Relaxed structures from a DFT study of NMe3 adsorbed on bare β-Mo2N(001)

They can include metastable forms and reference structures, such as a clean host or a free molecule. Learned potentials proposed many of the starting structures, and made any amorphous part.

A slab (C3H9Mo64N33), relaxed in r2SCAN+rVV10 with the first 48 atoms held:
109
Lattice="12.0144 0 0 0 12.0144 0 0 0 27" pbc="T T F"
Mo 3.004 0 5
Mo 9.011 0 5
Mo 0 3.004 5
Mo 6.007 3.004 5
Mo 3.004 6.007 5
Mo 9.011 6.007 5
Mo 0 9.011 5
Mo 6.007 9.011 5
N 4.505 1.502 5.111
N 10.513 1.502 5.111
N 1.502 4.505 5.111
N 7.509 4.505 5.111
N 4.505 7.509 5.111
N 10.513 7.509 5.111
N 1.502 10.513 5.111
N 7.509 10.513 5.111
Mo 0 0 5.221
Mo 6.007 0 5.221
Mo 3.004 3.004 5.221
Mo 9.011 3.004 5.221
Mo 0 6.007 5.221
Mo 6.007 6.007 5.221
Mo 3.004 9.011 5.221
Mo 9.011 9.011 5.221
Mo 1.502 1.502 6.975
Mo 7.509 1.502 6.975
Mo 4.505 4.505 6.975
Mo 10.513 4.505 6.975
Mo 1.502 7.509 6.975
Mo 7.509 7.509 6.975
Mo 4.505 10.513 6.975
Mo 10.513 10.513 6.975
N 3.004 0 7.085
N 9.011 0 7.085
N 0 3.004 7.085
N 6.007 3.004 7.085
N 3.004 6.007 7.085
N 9.011 6.007 7.085
N 0 9.011 7.085
N 6.007 9.011 7.085
Mo 4.505 1.502 7.196
Mo 10.513 1.502 7.196
Mo 1.502 4.505 7.196
Mo 7.509 4.505 7.196
Mo 4.505 7.509 7.196
Mo 10.513 7.509 7.196
Mo 1.502 10.513 7.196
Mo 7.509 10.513 7.196
N 4.506 10.514 9.04
N 1.504 1.499 9.08
N 7.505 1.498 9.078
N 4.506 4.506 9.081
N 10.514 4.506 9.086
N 1.508 7.514 9.079
N 7.506 7.511 9.079
N 10.512 10.512 9.08
Mo 0 0.003 9.188
Mo 3.001 3.003 9.185
Mo 9.006 2.998 9.189
Mo 0.006 6.013 9.19
Mo 6.008 6.009 9.19
Mo 3.021 9.027 9.172
Mo 9.009 9.008 9.185
Mo 5.99 11.997 9.171
Mo 9.013 0.001 9.303
Mo 0.001 3.005 9.308
Mo 6.007 3.003 9.304
Mo 3.005 6.006 9.304
Mo 9.012 6.007 9.307
Mo 0.002 9.014 9.303
Mo 6 9.021 9.323
Mo 3.016 12.005 9.326
Mo 4.516 1.518 10.97
Mo 10.518 1.502 10.971
Mo 1.504 4.503 10.969
Mo 7.508 4.512 10.971
Mo 4.499 7.489 10.967
Mo 10.509 7.511 10.969
Mo 1.48 10.507 10.966
Mo 7.525 10.523 10.969
Mo 1.509 1.5 11.067
Mo 7.537 1.529 11.065
Mo 4.505 4.495 11.07
Mo 10.511 4.506 11.072
Mo 1.466 7.475 11.066
Mo 7.513 7.514 11.066
Mo 4.51 10.495 11.134
Mo 10.511 10.512 11.07
N 6.018 0.014 11.302
N 2.98 8.996 11.298
N 12.013 0.005 11.372
N 3.001 3.004 11.371
N 9.02 3.013 11.378
N 6.01 6.005 11.371
N 12 5.993 11.382
N 9.013 9.011 11.37
H 3.9 8.321 13.542
N 4.474 10.355 13.502
H 5.662 8.617 13.601
H 2.375 10.163 13.614
H 2.986 11.832 13.721
H 5.381 0.216 13.841
H 6.502 10.862 13.785
C 4.687 8.962 13.95
C 3.164 10.801 14.022
C 5.519 11.189 14.128
H 4.648 8.905 15.046
H 3.144 10.723 15.118
H 5.468 11.096 15.22

A slab (C3H9Mo64N33), relaxed in r2SCAN+rVV10 with the first 48 atoms held:
109
Lattice="12.0144 0 0 0 12.0144 0 0 0 27" pbc="T T F"
Mo 3.004 0 5
Mo 9.011 0 5
Mo 0 3.004 5
Mo 6.007 3.004 5
Mo 3.004 6.007 5
Mo 9.011 6.007 5
Mo 0 9.011 5
Mo 6.007 9.011 5
N 4.505 1.502 5.111
N 10.513 1.502 5.111
N 1.502 4.505 5.111
N 7.509 4.505 5.111
N 4.505 7.509 5.111
N 10.513 7.509 5.111
N 1.502 10.513 5.111
N 7.509 10.513 5.111
Mo 0 0 5.221
Mo 6.007 0 5.221
Mo 3.004 3.004 5.221
Mo 9.011 3.004 5.221
Mo 0 6.007 5.221
Mo 6.007 6.007 5.221
Mo 3.004 9.011 5.221
Mo 9.011 9.011 5.221
Mo 1.502 1.502 6.975
Mo 7.509 1.502 6.975
Mo 4.505 4.505 6.975
Mo 10.513 4.505 6.975
Mo 1.502 7.509 6.975
Mo 7.509 7.509 6.975
Mo 4.505 10.513 6.975
Mo 10.513 10.513 6.975
N 3.004 0 7.085
N 9.011 0 7.085
N 0 3.004 7.085
N 6.007 3.004 7.085
N 3.004 6.007 7.085
N 9.011 6.007 7.085
N 0 9.011 7.085
N 6.007 9.011 7.085
Mo 4.505 1.502 7.196
Mo 10.513 1.502 7.196
Mo 1.502 4.505 7.196
Mo 7.509 4.505 7.196
Mo 4.505 7.509 7.196
Mo 10.513 7.509 7.196
Mo 1.502 10.513 7.196
Mo 7.509 10.513 7.196
N 1.509 1.5 9.073
N 7.505 1.505 9.072
N 4.508 4.502 9.067
N 10.51 4.504 9.08
N 1.503 7.512 9.083
N 7.507 7.506 9.081
N 4.504 10.519 9.076
N 10.516 10.514 9.083
Mo 0.006 -0.001 9.185
Mo 5.996 0.01 9.184
Mo 3.015 2.991 9.179
Mo 9.008 3.003 9.184
Mo 6.007 6.003 9.184
Mo 12.011 6.009 9.184
Mo 3.004 9.015 9.185
Mo 9.012 9.007 9.185
Mo 3.011 0.007 9.319
Mo 0.004 3.009 9.303
Mo 5.996 2.992 9.316
Mo 3.001 6.004 9.304
Mo 9.011 6.006 9.307
Mo 0.004 9.014 9.309
Mo 6.014 9.015 9.305
Mo 9.007 12.008 9.303
Mo 10.511 1.503 10.971
Mo 1.495 4.511 10.976
Mo 7.518 4.511 10.963
Mo 4.508 7.511 10.972
Mo 10.514 7.509 10.975
Mo 1.499 10.509 10.966
Mo 7.516 10.509 10.977
Mo 1.452 1.501 11.059
Mo 4.521 1.526 11.062
Mo 7.537 1.492 11.06
Mo 4.5 4.533 11.059
Mo 10.518 4.503 11.07
Mo 1.509 7.501 11.071
Mo 7.512 7.515 11.071
Mo 4.507 10.468 11.062
Mo 10.505 10.516 11.072
N 2.976 3.013 11.315
N 6.017 11.992 11.323
N 9.016 3.005 11.369
N 6.011 6.013 11.367
N 12.01 6.012 11.366
N 2.996 9.002 11.376
N 9.016 9.007 11.369
N 12.004 12.004 11.376
N 4.608 1.713 13.486
H 5.327 3.693 13.489
H 6.708 1.751 13.646
H 3.546 3.535 13.612
H 2.541 1.378 13.73
H 5.981 0.132 13.766
H 3.544 11.931 13.783
C 4.502 3.118 13.927
C 5.864 1.176 14.043
C 3.487 0.963 14.085
H 4.577 3.182 15.021
H 5.863 1.276 15.137
H 3.518 1.036 15.181

A slab (C3H9Mo64N33), relaxed in r2SCAN+rVV10 with the first 48 atoms held:
109
Lattice="12.0144 0 0 0 12.0144 0 0 0 27" pbc="T T F"
Mo 3.004 0 5
Mo 9.011 0 5
Mo 0 3.004 5
Mo 6.007 3.004 5
Mo 3.004 6.007 5
Mo 9.011 6.007 5
Mo 0 9.011 5
Mo 6.007 9.011 5
N 4.505 1.502 5.111
N 10.513 1.502 5.111
N 1.502 4.505 5.111
N 7.509 4.505 5.111
N 4.505 7.509 5.111
N 10.513 7.509 5.111
N 1.502 10.513 5.111
N 7.509 10.513 5.111
Mo 0 0 5.221
Mo 6.007 0 5.221
Mo 3.004 3.004 5.221
Mo 9.011 3.004 5.221
Mo 0 6.007 5.221
Mo 6.007 6.007 5.221
Mo 3.004 9.011 5.221
Mo 9.011 9.011 5.221
Mo 1.502 1.502 6.975
Mo 7.509 1.502 6.975
Mo 4.505 4.505 6.975
Mo 10.513 4.505 6.975
Mo 1.502 7.509 6.975
Mo 7.509 7.509 6.975
Mo 4.505 10.513 6.975
Mo 10.513 10.513 6.975
N 3.004 0 7.085
N 9.011 0 7.085
N 0 3.004 7.085
N 6.007 3.004 7.085
N 3.004 6.007 7.085
N 9.011 6.007 7.085
N 0 9.011 7.085
N 6.007 9.011 7.085
Mo 4.505 1.502 7.196
Mo 10.513 1.502 7.196
Mo 1.502 4.505 7.196
Mo 7.509 4.505 7.196
Mo 4.505 7.509 7.196
Mo 10.513 7.509 7.196
Mo 1.502 10.513 7.196
Mo 7.509 10.513 7.196
N 1.505 1.499 9.067
N 7.503 1.503 9.076
N 4.507 4.498 9.071
N 10.51 4.504 9.082
N 1.503 7.512 9.08
N 7.508 7.506 9.083
N 4.503 10.517 9.074
N 10.516 10.515 9.082
Mo 0.004 0.001 9.184
Mo 5.998 0.011 9.184
Mo 3.016 2.991 9.178
Mo 9.007 3.003 9.185
Mo 6.008 6.001 9.185
Mo 12.013 6.01 9.184
Mo 3.004 9.013 9.183
Mo 9.014 9.009 9.186
Mo 3.015 0.011 9.317
Mo 0.003 3.007 9.304
Mo 5.999 2.996 9.319
Mo 2.999 6.003 9.303
Mo 9.008 6.003 9.309
Mo 0.001 9.011 9.307
Mo 6.014 9.015 9.303
Mo 9.007 12.007 9.305
Mo 10.51 1.499 10.972
Mo 1.496 4.513 10.976
Mo 7.514 4.508 10.965
Mo 4.505 7.511 10.971
Mo 10.513 7.507 10.976
Mo 1.496 10.503 10.963
Mo 7.512 10.507 10.978
Mo 1.472 1.507 11.058
Mo 4.482 1.491 11.063
Mo 7.551 1.5 11.063
Mo 10.521 4.498 11.071
Mo 4.507 4.555 11.058
Mo 1.506 7.504 11.07
Mo 7.507 7.517 11.072
Mo 4.515 10.483 11.061
Mo 10.507 10.509 11.071
N 2.993 3.031 11.313
N 6.028 12.003 11.324
N 9.019 3.011 11.376
N 6.018 6.018 11.376
N 12.01 6.012 11.365
N 3.002 9.006 11.37
N 9.015 9.006 11.369
N 12.009 12.009 11.368
H 2.387 0.552 13.502
N 4.296 1.443 13.486
H 2.387 2.344 13.577
H 4.439 3.536 13.69
H 4.442 11.366 13.706
H 5.988 0.216 13.796
H 5.989 2.669 13.764
C 2.884 1.435 13.919
C 4.938 0.253 14.077
C 4.941 2.639 14.062
H 2.82 1.391 15.014
H 4.843 0.279 15.17
H 4.865 2.625 15.158

A slab (C3H9Mo64N33), relaxed in r2SCAN+rVV10 with the first 48 atoms held:
109
Lattice="12.0144 0 0 0 12.0144 0 0 0 27" pbc="T T F"
Mo 3.004 0 5
Mo 9.011 0 5
Mo 0 3.004 5
Mo 6.007 3.004 5
Mo 3.004 6.007 5
Mo 9.011 6.007 5
Mo 0 9.011 5
Mo 6.007 9.011 5
N 4.505 1.502 5.111
N 10.513 1.502 5.111
N 1.502 4.505 5.111
N 7.509 4.505 5.111
N 4.505 7.509 5.111
N 10.513 7.509 5.111
N 1.502 10.513 5.111
N 7.509 10.513 5.111
Mo 0 0 5.221
Mo 6.007 0 5.221
Mo 3.004 3.004 5.221
Mo 9.011 3.004 5.221
Mo 0 6.007 5.221
Mo 6.007 6.007 5.221
Mo 3.004 9.011 5.221
Mo 9.011 9.011 5.221
Mo 1.502 1.502 6.975
Mo 7.509 1.502 6.975
Mo 4.505 4.505 6.975
Mo 10.513 4.505 6.975
Mo 1.502 7.509 6.975
Mo 7.509 7.509 6.975
Mo 4.505 10.513 6.975
Mo 10.513 10.513 6.975
N 3.004 0 7.085
N 9.011 0 7.085
N 0 3.004 7.085
N 6.007 3.004 7.085
N 3.004 6.007 7.085
N 9.011 6.007 7.085
N 0 9.011 7.085
N 6.007 9.011 7.085
Mo 4.505 1.502 7.196
Mo 10.513 1.502 7.196
Mo 1.502 4.505 7.196
Mo 7.509 4.505 7.196
Mo 4.505 7.509 7.196
Mo 10.513 7.509 7.196
Mo 1.502 10.513 7.196
Mo 7.509 10.513 7.196
N 1.503 1.507 9.077
N 7.51 1.503 9.081
N 4.502 4.506 9.058
N 10.516 4.505 9.079
N 1.503 7.506 9.077
N 7.505 7.506 9.08
N 4.505 10.511 9.08
N 10.514 10.514 9.085
Mo 0.002 0.005 9.188
Mo 2.999 3.014 9.18
Mo 9.012 3.002 9.186
Mo 0.006 5.999 9.189
Mo 5.999 6.003 9.18
Mo 3.006 9.007 9.186
Mo 9.006 9.011 9.188
Mo 6.011 12.012 9.185
Mo 3.005 0 9.305
Mo 9.011 0 9.31
Mo 6.003 3.006 9.31
Mo 12.013 3.003 9.309
Mo 3.004 6.007 9.308
Mo 9.012 6.01 9.306
Mo 6.004 9.009 9.308
Mo 12.013 9.009 9.308
Mo 4.506 1.494 10.973
Mo 10.511 1.502 10.97
Mo 1.505 4.505 10.993
Mo 7.513 4.508 10.974
Mo 4.512 7.516 10.967
Mo 10.513 7.513 10.974
Mo 1.502 10.51 10.972
Mo 7.509 10.516 10.974
Mo 1.485 1.466 11.065
Mo 7.499 1.511 11.07
Mo 4.514 4.51 11.076
Mo 10.493 4.504 11.067
Mo 1.501 7.523 11.064
Mo 7.529 7.524 11.069
Mo 4.502 10.519 11.069
Mo 10.515 10.508 11.073
N 3.008 2.979 11.327
N 6.023 6.018 11.344
N 9.006 2.999 11.372
N 12 6.018 11.352
N 3.007 9.013 11.37
N 9.015 9.02 11.376
N 6.011 12.012 11.368
N 12.004 12.003 11.378
H 1.61 4.817 13.113
H 4.311 4.999 13.198
H 2.818 6.874 13.871
H 1.854 3.302 14.056
H 4.175 3.437 14.1
C 1.758 4.383 14.148
C 4.152 4.52 14.208
H 0.847 4.636 14.691
H 4.995 4.851 14.814
N 2.908 4.957 14.776
C 2.821 6.401 14.874
H 1.903 6.684 15.389
H 3.674 6.789 15.431

A slab (C3H9Mo64N33), relaxed in rev-vdW-DF2 with the first 48 atoms held:
109
Lattice="12.0456 0 0 0 12.0456 0 0 0 27.0702" pbc="T T F"
Mo 3.012 0 5.013
Mo 9.034 0 5.013
Mo 0 3.012 5.013
Mo 6.023 3.012 5.013
Mo 3.012 6.023 5.013
Mo 9.034 6.023 5.013
Mo 0 9.034 5.013
Mo 6.023 9.034 5.013
N 4.517 1.506 5.124
N 10.54 1.506 5.124
N 1.506 4.517 5.124
N 7.529 4.517 5.124
N 4.517 7.529 5.124
N 10.54 7.529 5.124
N 1.506 10.54 5.124
N 7.529 10.54 5.124
Mo 0 0 5.235
Mo 6.023 0 5.235
Mo 3.012 3.012 5.235
Mo 9.034 3.012 5.235
Mo 0 6.023 5.235
Mo 6.023 6.023 5.235
Mo 3.012 9.034 5.235
Mo 9.034 9.034 5.235
Mo 1.506 1.506 6.993
Mo 7.529 1.506 6.993
Mo 4.517 4.517 6.993
Mo 10.54 4.517 6.993
Mo 1.506 7.529 6.993
Mo 7.529 7.529 6.993
Mo 4.517 10.54 6.993
Mo 10.54 10.54 6.993
N 3.012 0 7.103
N 9.034 0 7.103
N 0 3.012 7.103
N 6.023 3.012 7.103
N 3.012 6.023 7.103
N 9.034 6.023 7.103
N 0 9.034 7.103
N 6.023 9.034 7.103
Mo 4.517 1.506 7.215
Mo 10.54 1.506 7.215
Mo 1.506 4.517 7.215
Mo 7.529 4.517 7.215
Mo 4.517 7.529 7.215
Mo 10.54 7.529 7.215
Mo 1.506 10.54 7.215
Mo 7.529 10.54 7.215
N 1.508 1.503 9.106
N 7.526 1.502 9.104
N 4.517 4.517 9.106
N 10.54 4.518 9.11
N 1.51 7.532 9.105
N 7.526 7.53 9.106
N 4.518 10.541 9.069
N 10.54 10.54 9.105
Mo 0 0.004 9.209
Mo 3.008 3.011 9.207
Mo 9.03 3.007 9.21
Mo 0.004 6.027 9.211
Mo 6.025 6.024 9.211
Mo 3.027 9.049 9.2
Mo 9.033 9.032 9.207
Mo 6.008 12.03 9.196
Mo 9.036 0.001 9.323
Mo 0.001 3.012 9.328
Mo 6.022 3.011 9.324
Mo 3.013 6.022 9.324
Mo 9.035 6.023 9.327
Mo 0.002 9.037 9.323
Mo 6.016 9.045 9.343
Mo 3.023 12.038 9.345
Mo 4.525 1.522 11.009
Mo 10.543 1.506 11.011
Mo 1.506 4.516 11.009
Mo 7.529 4.521 11.01
Mo 4.511 7.508 11.003
Mo 10.537 7.53 11.009
Mo 1.483 10.534 11.003
Mo 7.545 10.548 11.007
Mo 1.511 1.506 11.1
Mo 7.552 1.529 11.098
Mo 4.516 4.51 11.102
Mo 10.539 4.518 11.104
Mo 1.476 7.501 11.1
Mo 7.532 7.533 11.1
Mo 10.539 10.54 11.102
Mo 4.522 10.527 11.17
N 6.033 0.013 11.326
N 2.991 9.021 11.327
N 12.043 0.005 11.388
N 3.009 3.013 11.388
N 9.042 3.019 11.395
N 6.025 6.02 11.388
N 12.034 6.012 11.398
N 9.037 9.034 11.387
N 4.488 10.41 13.547
H 3.893 8.37 13.604
H 5.668 8.654 13.66
H 2.374 10.243 13.66
H 6.533 10.906 13.818
H 3.01 11.916 13.755
H 5.414 0.247 13.871
C 4.69 9.014 14.008
C 3.178 10.877 14.066
C 5.546 11.244 14.165
H 4.652 8.966 15.113
H 3.158 10.808 15.171
H 5.498 11.158 15.266

A slab (C3H9Mo64N33), relaxed in vdW-DF2 with the first 48 atoms held:
109
Lattice="12.3616 0 0 0 12.3616 0 0 0 27.7803" pbc="T T F"
Mo 3.091 0 5.144
Mo 9.271 0 5.144
Mo 0 3.091 5.144
Mo 6.181 3.091 5.144
Mo 3.091 6.181 5.144
Mo 9.271 6.181 5.144
Mo 0 9.271 5.144
Mo 6.181 9.271 5.144
N 4.635 1.545 5.259
N 10.817 1.545 5.259
N 1.545 4.635 5.259
N 7.726 4.635 5.259
N 4.635 7.726 5.259
N 10.817 7.726 5.259
N 1.545 10.817 5.259
N 7.726 10.817 5.259
Mo 0 0 5.372
Mo 6.181 0 5.372
Mo 3.091 3.091 5.372
Mo 9.271 3.091 5.372
Mo 0 6.181 5.372
Mo 6.181 6.181 5.372
Mo 3.091 9.271 5.372
Mo 9.271 9.271 5.372
Mo 1.545 1.545 7.177
Mo 7.726 1.545 7.177
Mo 4.635 4.635 7.177
Mo 10.817 4.635 7.177
Mo 1.545 7.726 7.177
Mo 7.726 7.726 7.177
Mo 4.635 10.817 7.177
Mo 10.817 10.817 7.177
N 3.091 0 7.29
N 9.271 0 7.29
N 0 3.091 7.29
N 6.181 3.091 7.29
N 3.091 6.181 7.29
N 9.271 6.181 7.29
N 0 9.271 7.29
N 6.181 9.271 7.29
Mo 4.635 1.545 7.404
Mo 10.817 1.545 7.404
Mo 1.545 4.635 7.404
Mo 7.726 4.635 7.404
Mo 4.635 7.726 7.404
Mo 10.817 7.726 7.404
Mo 1.545 10.817 7.404
Mo 7.726 10.817 7.404
N 4.636 10.815 9.323
N 1.549 1.542 9.36
N 7.719 1.538 9.358
N 4.636 4.635 9.357
N 10.818 4.637 9.367
N 1.553 7.734 9.357
N 7.722 7.73 9.359
N 10.817 10.817 9.357
Mo 0.002 0.004 9.46
Mo 3.087 3.088 9.461
Mo 9.267 3.086 9.463
Mo 0.006 6.188 9.463
Mo 6.185 6.181 9.458
Mo 3.111 9.292 9.454
Mo 9.27 9.268 9.458
Mo 6.159 12.34 9.455
Mo 9.271 0 9.612
Mo -0.001 3.089 9.617
Mo 6.187 3.096 9.611
Mo 3.091 6.181 9.613
Mo 9.271 6.18 9.618
Mo 6.17 9.283 9.643
Mo 12.356 9.265 9.611
Mo 3.1 12.353 9.636
Mo 10.824 1.542 11.318
Mo 4.647 1.569 11.31
Mo 1.548 4.628 11.317
Mo 7.724 4.64 11.318
Mo 4.62 7.702 11.314
Mo 10.811 7.728 11.318
Mo 1.523 10.804 11.309
Mo 7.752 10.831 11.314
Mo 1.551 1.539 11.41
Mo 7.765 1.583 11.407
Mo 4.639 4.643 11.409
Mo 10.818 4.632 11.415
Mo 1.505 7.685 11.408
Mo 7.722 7.73 11.408
Mo 10.811 10.813 11.408
Mo 4.623 10.834 11.489
N 6.208 0.019 11.636
N 3.074 9.246 11.633
N 3.091 3.094 11.693
N 9.286 3.104 11.71
N 6.186 6.181 11.696
N 12.346 6.165 11.709
N 9.272 9.266 11.696
N 12.359 12.36 11.693
N 4.574 10.876 13.991
H 2.491 11.29 14.142
H 5.97 0.11 14.197
H 4.267 0.615 14.15
H 5.259 8.869 14.199
H 2.908 9.562 14.185
H 6.542 10.089 14.206
C 3.205 10.554 14.519
C 4.964 12.225 14.527
C 5.533 9.863 14.55
H 5.51 9.882 15.648
H 3.205 10.588 15.616
H 4.927 12.221 15.623
